CaAs2N4 (Cc)

CaAs2N4 was derived from CaP2N4 (Cc; itself a constructed crystal) by replacing P by As.

Structure relaxed by r2SCAN in a DFT program. Also run on that structure: the hybrid HSE06. Relaxed separately: PBEsol and the machine-learned potential PET-OMat-S.

Computing times, on virtual CPUs of a shared AMD EPYC server
Method | k-points | One run
r2SCAN | 5×5×6 | 2.4 min on 1 CPU
PBEsol | 5×5×6 | 73 s on 1 CPU
r2SCAN+D4 | 5×5×6 | 83 s on 1 CPU
HSE06 | 3×3×4 | 95 s on 1 CPU
DD-RSH-CAM | 3×3×4 | 1.8 min on 1 CPU
PET-OMat-S | n/a | under 1 s on 1 CPU
One run is the wall time to compute the 14-atom cell from scratch, at fixed geometry with those k-points, plus any analysis of its bands, orbitals and charges, which differs between methods. One run of DD-RSH-CAM leaves out the run for its permittivity.

Property | r2SCAN | HSE06 | PBEsol | PET-OMat-S
Band gap (eV) | 2.61 | 3.55 | 2.12 | n/a
Formation energy (eV/atom) | −0.134 | n/a | −0.098 | −0.040
Volume per atom (Å³) | 13.74 | n/a | 13.67 | 14.38
Mean static permittivity | 10.3 | n/a | 11.0 | n/a
Bulk modulus (GPa) | n/a | n/a | 72 | 66
Harmonic-mean electron mass (m_e) | 0.386 | n/a | 0.373 | n/a
Mean electronic permittivity | 4.71 | n/a | 5.18 | n/a

In r2SCAN the gap is nearly direct; the valence edge is mainly N p.

At 0 K, r2SCAN finds no imaginary vibration at the zone centre.

data_CaAs2N4
_symmetry_space_group_name_H-M 'Cc'
_symmetry_Int_Tables_number 9
_cell_length_a 7.778
_cell_length_b 11.746
_cell_length_c 5.706
_cell_angle_alpha 90
_cell_angle_beta 132.43
_cell_angle_gamma 90
loop_
_atom_site_label
_atom_site_fract_x
_atom_site_fract_y
_atom_site_fract_z
N1 0.4583 0.7481 0.3524
N2 0.3116 0.0098 0.4453
N3 0.2515 0.5527 0.1346
N4 0.1182 0.672 0.4542
As1 0.4927 0.027 0.3593
As2 0.1954 0.6891 0.2179
Ca1 0.4817 0.6267 0.027

Ca has 6 N at 2.41 to 2.74 Å; As has 4 N at 1.76 to 1.85 Å.